Computed properties of Cu3GeTe4 (I-42m)

The starting structure is a guess, made by putting other elements into another crystal's structure, and relaxing or resizing it with learned potentials.

r2SCAN: meta-GGA DFT, gave the structure
HSE06: hybrid DFT, relaxed for itself
PBEsol: plane-wave DFT, relaxed for itself
PET-OMat-S: machine-learned potential, relaxed for itself

Computing times, on virtual CPUs of a shared AMD EPYC server
Method | k-points | One run
r2SCAN | 9×9×9 | 2.8 min on 1 CPU
PBEsol | 9×9×9 | 1.7 min on 1 CPU
r2SCAN+SOC | 9×9×9 | 98 s on 4 CPUs
HSE06 | 7×7×7 | 3 min on 12 CPUs
PET-OMat-S | n/a | under 1 s on 1 CPU
One run is the wall time to compute the 8-atom cell from scratch, at fixed geometry with those k-points, plus any analysis of its bands, orbitals and charges, which differs between methods.

HSE06 tends to make a metal's bands too wide and its moments too large, so a GGA is often nearer to measurement. The density of states is a broadened average over interpolated bands, and can be 20% or more from the value at the Fermi level itself.

The crystal is tetragonal (I-42m). Its primitive cell in POSCAR format:
Cu3GeTe4
1.0
-2.9663 2.9663 5.9479
2.9663 -2.9663 5.9479
2.9663 2.9663 -5.9479
Cu Ge Te
3 1 4
Direct
0 0 0
0.25 0.75 0.5
0.75 0.25 0.5
0.5 0.5 0
0.8858 0.3727 0
0.6273 0.6273 0.513
0.3727 0.8858 0
0.1142 0.1142 0.487

Property | r2SCAN | HSE06 | PBEsol | PET-OMat-S
Formation energy (eV/atom) | −0.140 | −0.186 | −0.069 | −0.118
Volume per atom (Å³) | 26.17 | 26.43 | 25.54 | 26.83
Bulk modulus (GPa) | 58 | n/a | 61 | 52
Density of states at E_F (states/eV per atom) | 0.44 | 0.41 | 0.42 | n/a
Shear modulus (GPa) | 22 | n/a | 21 | 15
Debye temperature from elasticity (K) | 214 | n/a | 207 | 177
Highest phonon at Γ (cm⁻¹) | n/a | 221 | 211 | 202

It has no band gap in r2SCAN, and the states at the Fermi level are mainly Te p and Cu d. It has none in HSE06 either.

At 0 K, PBEsol finds no imaginary vibration at the zone centre.